Relaxed crystal structures

IrInSi3P4 (P1), relaxed in r2SCAN:
{"group": "P1", "cell": {"a": 5.073, "b": 5.776, "c": 6.31, "alpha": 85.16, "beta": 68.38, "gamma": 70.69}, "sites": [["Ir", "1a", 0, 0, 0], ["Si", "1a", 0.6343, 0.3938, 0.1159], ["Si", "1a", 0.339, 0.2057, 0.7738], ["Si", "1a", 0.1609, 1.0142, 0.3104], ["P", "1a", 0.3432, 0.5644, 0.9027], ["P", "1a", 0.6484, 0.76, 0.2192], ["P", "1a", 0.8438, -0.0101, 0.6825], ["P", "1a", 0.2747, 0.3167, 0.4305], ["In", "1a", 0.7616, 0.6243, 0.5708]]}

Be3InBP4 (P-43m), relaxed in r2SCAN:
{"group": "P-43m", "cell": {"a": 5.257}, "sites": [["In", "1a", 0, 0, 0], ["Be", "3c", 0, 0.5, 0.5], ["B", "1b", 0.5, 0.5, 0.5], ["P", "4e", 0.277, 0.277, 0.277]]}

BeInAlSiP4 (I-4), relaxed in r2SCAN:
{"group": "I-4", "cell": {"a": 5.4, "c": 10.728}, "sites": [["In", "2a", 0, 0, 0], ["Be", "2b", 0, 0, 0.5], ["Al", "2c", 0, 0.5, 0.25], ["Si", "2d", 0, 0.5, 0.75], ["P", "8g", 0.287, 0.2678, 0.127]]}

IrInP6 (Pn-3), relaxed in r2SCAN:
{"group": "Pn-3", "origin": 1, "cell": {"a": 8.382}, "sites": [["Ir", "4b", 0.25, 0.25, 0.25], ["In", "4c", 0.75, 0.75, 0.75], ["P", "24h", 0.0146, 0.3654, 0.1303]]}

RuInSi2P5 (P1), relaxed in r2SCAN:
{"group": "P1", "cell": {"a": 5.03, "b": 5.745, "c": 6.277, "alpha": 85.69, "beta": 68.36, "gamma": 71.5}, "sites": [["Ru", "1a", 0, 0, 0], ["Si", "1a", 0.6399, 0.3888, 0.1235], ["P", "1a", 0.3373, 0.2025, 0.7803], ["Si", "1a", 0.1557, 0.0172, 0.3167], ["P", "1a", 0.3374, 0.5559, 0.9145], ["P", "1a", 0.6475, 0.763, 0.2227], ["P", "1a", 0.8353, 0.9891, 0.6925], ["P", "1a", 0.2723, 0.3198, 0.4442], ["In", "1a", 0.7528, 0.6228, 0.5775]]}

RuAlSi2P5 (P1), relaxed in r2SCAN:
{"group": "P1", "cell": {"a": 4.962, "b": 5.655, "c": 6.2, "alpha": 85.53, "beta": 68.28, "gamma": 71.28}, "sites": [["Ru", "1a", 0, 0, 0], ["Si", "1a", 0.6358, 0.3954, 0.1265], ["P", "1a", 0.3339, 0.2114, 0.7756], ["Si", "1a", 0.1537, 0.0192, 0.3177], ["P", "1a", 0.3593, 0.5672, 0.8948], ["P", "1a", 0.6517, 0.7652, 0.2381], ["P", "1a", 0.8306, 0.9792, 0.6915], ["P", "1a", 0.2447, 0.3407, 0.4464], ["Al", "1a", 0.7524, 0.6383, 0.5754]]}

InB3P4 (I-42m), relaxed in r2SCAN:
{"group": "I-42m", "cell": {"a": 4.908, "c": 9.677}, "sites": [["In", "2a", 0, 0, 0], ["B", "2b", 0, 0, 0.5], ["B", "4d", 0, 0.5, 0.25], ["P", "8i", 0.2877, 0.2877, 0.1382]]}

CuInSi2P4 (I-4), relaxed in r2SCAN:
{"group": "I-4", "cell": {"a": 5.446, "c": 10.532}, "sites": [["In", "2a", 0, 0, 0], ["Si", "2b", 0, 0, 0.5], ["Cu", "2c", 0, 0.5, 0.25], ["Si", "2d", 0, 0.5, 0.75], ["P", "8g", 0.2738, 0.27, 0.135]]}

PtInSi4P3 (P1), relaxed in PBEsol:
{"group": "P1", "cell": {"a": 5.094, "b": 5.838, "c": 6.346, "alpha": 84.87, "beta": 67.95, "gamma": 70.37}, "sites": [["Pt", "1a", 0, 0, 0], ["Si", "1a", 0.6376, 0.4056, 0.115], ["Si", "1a", 0.3433, 0.2116, 0.7729], ["Si", "1a", 0.1614, 0.0188, 0.3095], ["P", "1a", 0.3422, 0.5652, 0.9047], ["P", "1a", 0.6483, 0.7677, 0.2157], ["P", "1a", 0.8405, 0.9914, 0.6834], ["Si", "1a", 0.2767, 0.3221, 0.4298], ["In", "1a", 0.7597, 0.6259, 0.5686]]}

CuInSi4P4 (P1), relaxed in r2SCAN:
{"group": "P1", "cell": {"a": 6.638, "b": 6.556, "c": 5.421, "alpha": 65.84, "beta": 65.73, "gamma": 79.59}, "sites": [["In", "1a", 0, 0, 0], ["Cu", "1a", 0.2062, 0.5848, 0.6171], ["Si", "1a", 0.3976, 0.195, 0.2035], ["Si", "1a", 0.5957, 0.7819, 0.841], ["Si", "1a", 0.7909, 0.3998, 0.4191], ["Si", "1a", 0.6737, 0.0941, 0.3996], ["P", "1a", 0.3136, 0.8824, 0.1845], ["P", "1a", 0.4955, 0.4975, 0.7694], ["P", "1a", 0.8951, 0.6625, 0.9618], ["P", "1a", 0.107, 0.3227, 0.5097]]}
